Relaxed structures from a DFT study of P on C's site in SiC (P63mc); 4H polytype, quasi-cubic (k) C site

They can include metastable forms, forms that only their symmetry keeps from distorting, and reference structures, such as a clean host or a free molecule. Many lattices were held, and may come from another functional.

A supercell with the defect (35 C, 1 P and 36 Si atoms, charge +1), relaxed in r2SCAN:
72
Lattice="9.228 0 0 4.614 7.9917 0 0 0 10.0714" pbc="T T T"
Si 4.611 2.662 0.007
P 0 -0.001 1.856
C 3.107 0.004 1.884
C 6.122 0.004 1.884
C 1.558 2.687 1.884
C 4.614 2.663 1.895
C 7.671 2.687 1.884
C 3.065 5.298 1.884
C 6.163 5.298 1.884
C 9.228 5.327 1.888
Si 3.084 1.781 2.533
Si 6.149 1.781 2.533
Si 4.617 4.435 2.533
Si 7.691 4.44 2.517
Si 10.771 4.44 2.517
Si 9.231 7.108 2.517
Si 9.231 1.997 2.603
Si 6.345 6.996 2.603
Si 12.117 6.996 2.603
C 3.081 1.781 4.421
C 6.16 1.781 4.421
C 4.62 4.448 4.421
C 7.697 4.446 4.408
C 10.771 4.446 4.408
C 9.234 7.108 4.408
C 9.234 1.809 4.452
C 6.182 7.096 4.452
C 12.287 7.096 4.452
Si 0.003 0.003 5.027
Si 4.617 2.667 5.044
Si 9.231 5.331 5.038
Si 3.097 0.007 5.054
Si 6.138 0.007 5.054
Si 1.553 2.681 5.054
Si 7.681 2.681 5.054
Si 3.073 5.314 5.054
Si 6.161 5.314 5.054
C 0.001 0 6.917
C 4.615 2.664 6.929
C 7.686 2.675 6.925
C 10.771 2.675 6.925
C 3.069 5.318 6.925
C 6.16 5.318 6.925
C 9.229 5.328 6.923
C 7.703 7.99 6.925
C 10.755 7.99 6.925
Si 1.558 0.898 7.515
Si 7.666 0.898 7.515
Si 4.612 6.188 7.515
Si 4.612 0.89 7.563
Si 3.078 3.547 7.563
Si 6.146 3.547 7.563
Si 9.226 3.552 7.553
Si 7.691 6.212 7.553
Si 10.762 6.212 7.553
C 1.559 0.898 9.399
C 7.657 0.898 9.399
C 9.222 3.548 9.447
C 4.608 6.179 9.399
C 7.685 6.21 9.447
C 10.759 6.21 9.447
C 4.608 0.885 9.453
C 3.072 3.545 9.453
C 6.144 3.546 9.453
Si 13.839 7.989 9.784
Si 7.688 2.668 10.061
Si 10.762 2.668 10.061
Si 6.155 5.323 10.061
Si 9.225 5.326 10.07
Si 12.295 5.323 10.061
Si 7.692 7.985 10.061
Si 10.758 7.985 10.061

A supercell with the defect (127 C, 1 P and 128 Si atoms, charge +1), relaxed in r2SCAN:
256
Lattice="12.304 0 0 6.152 10.6556 0 0 0 20.1428" pbc="T T T"
P 0.001 0.001 1.86
C 3.122 0.001 1.886
C 6.152 0.005 1.883
C 9.182 0.002 1.886
C 1.562 2.703 1.886
C 4.614 2.664 1.888
C 7.689 2.664 1.888
C 10.74 2.703 1.885
C 3.08 5.325 1.883
C 6.152 5.326 1.888
C 9.223 5.325 1.883
C 12.304 5.331 1.889
C 7.711 7.95 1.886
C 4.593 7.95 1.886
C 10.768 7.99 1.889
C 13.84 7.99 1.889
Si 3.085 1.781 2.532
Si 6.152 1.779 2.522
Si 9.219 1.782 2.533
Si 4.617 4.439 2.522
Si 7.688 4.439 2.522
Si 10.751 4.469 2.522
Si 13.859 4.469 2.522
Si 6.153 7.093 2.533
Si 9.246 7.077 2.522
Si 12.305 7.105 2.522
Si 15.365 7.077 2.522
Si 10.799 9.768 2.522
Si 13.811 9.768 2.522
Si 12.304 2.009 2.603
Si 7.891 9.651 2.603
Si 16.719 9.653 2.603
C 3.076 1.777 4.423
C 6.154 1.778 4.415
C 9.232 1.777 4.423
C 4.616 4.441 4.415
C 7.692 4.442 4.415
C 10.766 4.446 4.416
C 13.846 4.446 4.416
C 6.154 7.107 4.423
C 9.233 7.101 4.416
C 12.306 7.106 4.414
C 15.38 7.101 4.416
C 10.773 9.769 4.416
C 13.84 9.77 4.416
C 12.305 1.808 4.454
C 7.718 9.754 4.454
C 16.895 9.754 4.454
Si 0.001 0.001 5.036
Si 6.153 0.003 5.047
Si 4.618 2.666 5.045
Si 7.688 2.667 5.045
Si 3.079 5.327 5.047
Si 6.153 5.325 5.045
Si 9.227 5.327 5.047
Si 12.305 5.332 5.044
Si 10.77 7.991 5.044
Si 13.841 7.991 5.044
Si 3.096 0.005 5.066
Si 9.211 0.005 5.066
Si 1.552 2.679 5.066
Si 10.754 2.679 5.066
Si 4.61 7.974 5.066
Si 7.697 7.974 5.066
C 0 0 6.92
C 3.081 0.002 6.939
C 6.152 0.001 6.93
C 9.223 0.002 6.939
C 1.542 2.668 6.939
C 4.615 2.664 6.929
C 7.689 2.665 6.929
C 10.762 2.668 6.939
C 3.077 5.327 6.93
C 6.152 5.327 6.929
C 9.227 5.327 6.93
C 12.304 5.328 6.927
C 4.613 7.987 6.939
C 7.691 7.986 6.939
C 10.767 7.992 6.927
C 13.842 7.992 6.927
Si 1.539 0.888 7.563
Si 4.617 0.89 7.567
Si 7.686 0.89 7.567
Si 10.764 0.888 7.563
Si 3.08 3.553 7.567
Si 6.151 3.551 7.562
Si 9.223 3.553 7.567
Si 12.303 3.554 7.565
Si 4.614 6.211 7.567
Si 7.689 6.211 7.567
Si 10.765 6.215 7.56
Si 13.842 6.215 7.56
Si 6.151 8.878 7.563
Si 9.23 8.877 7.565
Si 12.303 8.879 7.56
Si 15.377 8.878 7.565
C 10.764 6.214 9.45
C 13.84 6.214 9.45
C 12.302 8.878 9.45
C 1.535 0.886 9.451
C 4.613 0.887 9.454
C 7.687 0.888 9.454
C 10.765 0.886 9.451
C 3.076 3.55 9.454
C 6.15 3.55 9.452
C 9.224 3.55 9.454
C 12.302 3.551 9.453
C 4.613 6.212 9.454
C 7.687 6.212 9.454
C 6.15 8.879 9.451
C 9.227 8.877 9.453
C 15.377 8.877 9.453
Si -0.001 -0.001 10.075
Si 3.076 -0.001 10.074
Si 6.151 -0.001 10.076
Si 9.226 -0.001 10.074
Si 1.537 2.664 10.074
Si 4.614 2.664 10.077
Si 7.688 2.664 10.077
Si 10.765 2.664 10.074
Si 3.075 5.327 10.076
Si 6.151 5.325 10.077
Si 9.227 5.327 10.076
Si 12.303 5.328 10.074
Si 4.613 7.99 10.074
Si 7.689 7.99 10.074
Si 10.766 7.99 10.074
Si 13.84 7.99 10.074
C 0 0 11.959
C 3.076 0 11.959
C 6.152 0 11.959
C 9.227 0 11.959
C 1.538 2.664 11.959
C 4.615 2.664 11.961
C 7.689 2.664 11.961
C 10.766 2.664 11.959
C 3.076 5.328 11.959
C 6.152 5.327 11.961
C 9.228 5.328 11.959
C 12.304 5.329 11.958
C 4.614 7.991 11.959
C 7.69 7.991 11.959
C 10.767 7.991 11.958
C 13.841 7.991 11.958
Si 3.078 1.777 12.587
Si 6.153 1.776 12.59
Si 9.228 1.777 12.587
Si 12.305 1.777 12.586
Si 4.615 4.441 12.59
Si 7.691 4.441 12.59
Si 10.767 4.442 12.586
Si 13.842 4.442 12.586
Si 6.153 7.103 12.587
Si 9.23 7.104 12.586
Si 12.305 7.104 12.588
Si 15.379 7.104 12.586
Si 7.691 9.768 12.586
Si 10.768 9.767 12.586
Si 13.842 9.767 12.586
Si 16.919 9.768 12.586
C 3.079 1.778 14.479
C 6.154 1.777 14.483
C 9.229 1.778 14.479
C 12.306 1.779 14.479
C 4.616 4.442 14.483
C 7.692 4.442 14.483
C 10.769 4.445 14.478
C 13.844 4.445 14.478
C 6.154 7.104 14.479
C 9.233 7.104 14.478
C 12.306 7.105 14.481
C 15.379 7.104 14.478
C 7.693 9.769 14.479
C 10.77 9.767 14.478
C 13.842 9.767 14.478
C 16.919 9.769 14.479
Si 0.001 0.001 15.093
Si 3.082 -0.001 15.092
Si 6.153 0 15.101
Si 9.224 -0.001 15.092
Si 4.616 2.665 15.102
Si 7.691 2.665 15.102
Si 10.766 2.67 15.092
Si 13.844 2.67 15.092
Si 3.076 5.329 15.101
Si 6.153 5.328 15.102
Si 9.23 5.329 15.101
Si 12.305 5.33 15.101
Si 7.695 7.989 15.092
Si 10.768 7.992 15.101
Si 13.842 7.992 15.101
Si 16.915 7.989 15.092
C 0 0 16.991
C 6.152 -0.001 16.991
C 4.615 2.664 16.992
C 7.69 2.664 16.992
C 10.765 2.674 16.978
C 13.844 2.674 16.978
C 3.075 5.329 16.991
C 6.152 5.327 16.992
C 9.229 5.329 16.991
C 12.304 5.329 16.991
C 7.698 7.986 16.978
C 10.768 7.991 16.991
C 13.841 7.991 16.992
C 16.911 7.986 16.978
C 9.237 10.652 16.978
C 15.371 10.652 16.978
Si 1.56 0.901 17.577
Si 4.617 0.888 17.616
Si 7.686 0.888 17.616
Si 10.743 0.901 17.578
Si 3.078 3.554 17.616
Si 6.151 3.551 17.621
Si 9.225 3.554 17.616
Si 12.303 3.554 17.612
Si 4.612 6.212 17.616
Si 7.69 6.212 17.616
Si 10.766 6.215 17.62
Si 13.841 6.215 17.62
Si 6.152 8.853 17.578
Si 9.23 8.878 17.612
Si 12.303 8.879 17.62
Si 15.378 8.878 17.612
C 1.565 0.903 19.469
C 4.614 0.887 19.514
C 7.686 0.887 19.514
C 10.735 0.904 19.469
C 6.15 3.55 19.518
C 3.076 3.551 19.514
C 9.224 3.551 19.514
C 12.302 3.552 19.513
C 4.612 6.212 19.514
C 7.688 6.212 19.514
C 10.764 6.214 19.518
C 13.84 6.214 19.518
C 6.15 8.844 19.469
C 9.227 8.877 19.513
C 12.302 8.878 19.518
C 15.377 8.877 19.513
Si -0.001 -0.001 19.854
Si 6.151 -0.001 20.136
Si 4.613 2.663 20.14
Si 7.688 2.663 20.14
Si 10.763 2.675 20.129
Si 13.842 2.674 20.13
Si 3.075 5.327 20.136
Si 6.151 5.326 20.14
Si 9.227 5.327 20.136
Si 12.303 5.33 20.14
Si 7.698 7.983 20.129
Si 10.768 7.989 20.14
Si 13.838 7.989 20.14
Si 16.908 7.984 20.13
Si 9.237 10.65 20.13
Si 15.369 10.65 20.13

A supercell with the defect (35 C, 1 P and 36 Si atoms, charge +1), relaxed in HSE06 with r2SCAN's correction to the forces for the k-mesh:
72
Lattice="9.2062 0 0 4.6031 7.9728 0 0 0 10.0483" pbc="T T T"
Si 4.6 2.655 0.007
P 0 -0.001 1.85
C 3.099 0.005 1.879
C 6.107 0.005 1.88
C 1.554 2.68 1.88
C 4.603 2.657 1.891
C 7.652 2.68 1.879
C 3.058 5.285 1.879
C 6.148 5.286 1.88
C 9.206 5.314 1.884
Si 3.077 1.777 2.527
Si 6.135 1.776 2.527
Si 4.606 4.425 2.527
Si 7.672 4.43 2.511
Si 10.746 4.43 2.511
Si 9.209 7.091 2.511
Si 9.209 1.994 2.598
Si 6.332 6.978 2.598
Si 12.086 6.978 2.598
C 3.073 1.777 4.411
C 6.146 1.777 4.411
C 9.212 1.805 4.443
C 4.61 4.437 4.411
C 7.679 4.436 4.397
C 10.746 4.436 4.397
C 6.167 7.079 4.443
C 9.213 7.091 4.397
C 12.258 7.079 4.443
Si 0.003 0.003 5.015
Si 3.09 0.007 5.043
Si 6.123 0.007 5.043
Si 1.549 2.675 5.043
Si 4.606 2.661 5.032
Si 7.663 2.675 5.043
Si 3.066 5.301 5.043
Si 6.147 5.301 5.043
Si 9.209 5.318 5.025
C 0.001 0 6.903
C 4.604 2.657 6.913
C 7.668 2.669 6.909
C 10.746 2.669 6.909
C 6.146 5.305 6.909
C 9.207 5.315 6.907
C 12.268 5.305 6.909
C 7.685 7.971 6.909
C 10.729 7.971 6.909
Si 1.555 0.896 7.498
Si 4.601 0.888 7.546
Si 7.648 0.896 7.498
Si 3.071 3.539 7.546
Si 6.132 3.539 7.546
Si 9.204 3.544 7.536
Si 4.601 6.173 7.498
Si 7.673 6.197 7.536
Si 10.736 6.197 7.536
C 1.556 0.897 9.377
C 4.597 0.883 9.432
C 7.638 0.897 9.377
C 3.065 3.537 9.432
C 6.129 3.537 9.432
C 9.2 3.539 9.425
C 4.597 6.163 9.377
C 7.667 6.195 9.425
C 10.734 6.195 9.425
Si 13.806 7.97 9.756
Si 7.67 2.662 10.038
Si 10.737 2.662 10.038
Si 6.14 5.311 10.038
Si 9.203 5.313 10.046
Si 12.266 5.311 10.038
Si 7.674 7.967 10.038
Si 10.732 7.967 10.038

A supercell with the defect (35 C, 1 P and 36 Si atoms, charge +1), relaxed in PBEsol with r2SCAN's correction to the forces for the k-mesh:
72
Lattice="9.2371 0 0 4.6185 7.9995 0 0 0 10.0796" pbc="T T T"
Si 4.615 2.664 0.008
P 0 -0.001 1.855
C 3.11 0.006 1.884
C 6.128 0.006 1.885
C 1.561 2.689 1.885
C 4.619 2.666 1.897
C 7.677 2.689 1.884
C 3.07 5.302 1.884
C 6.168 5.302 1.885
C 9.237 5.332 1.889
Si 3.087 1.782 2.535
Si 6.156 1.782 2.535
Si 4.621 4.44 2.535
Si 7.699 4.445 2.518
Si 10.781 4.445 2.518
Si 9.24 7.115 2.518
Si 9.24 2.003 2.607
Si 6.354 7 2.608
Si 12.126 7.001 2.607
C 3.084 1.783 4.424
C 6.167 1.783 4.424
C 4.625 4.452 4.424
C 7.706 4.451 4.41
C 10.782 4.451 4.41
C 9.244 7.115 4.41
C 9.244 1.811 4.459
C 6.188 7.104 4.459
C 12.3 7.103 4.459
Si 0.003 0.004 5.03
Si 4.622 2.67 5.048
Si 9.241 5.337 5.041
Si 3.101 0.007 5.059
Si 6.143 0.007 5.058
Si 1.555 2.684 5.058
Si 7.689 2.684 5.059
Si 3.076 5.319 5.059
Si 6.168 5.319 5.058
C 0.001 0 6.925
C 4.62 2.666 6.935
C 7.694 2.679 6.931
C 10.782 2.679 6.931
C 6.168 5.322 6.931
C 9.238 5.333 6.928
C 12.309 5.322 6.931
C 7.712 7.997 6.931
C 10.764 7.997 6.931
Si 1.56 0.899 7.52
Si 7.673 0.899 7.52
Si 4.617 6.193 7.52
Si 4.617 0.891 7.57
Si 3.081 3.55 7.57
Si 6.152 3.55 7.57
Si 9.235 3.556 7.56
Si 7.699 6.218 7.56
Si 10.772 6.218 7.56
C 1.562 0.901 9.406
C 7.661 0.9 9.406
C 4.612 6.182 9.406
C 4.612 0.886 9.462
C 3.075 3.548 9.462
C 6.149 3.549 9.462
C 9.231 3.551 9.455
C 7.692 6.216 9.455
C 10.769 6.216 9.455
Si 13.852 7.997 9.783
Si 7.695 2.67 10.069
Si 10.772 2.67 10.07
Si 6.16 5.328 10.07
Si 9.234 5.331 10.078
Si 12.307 5.328 10.069
Si 7.699 7.993 10.069
Si 10.768 7.993 10.07
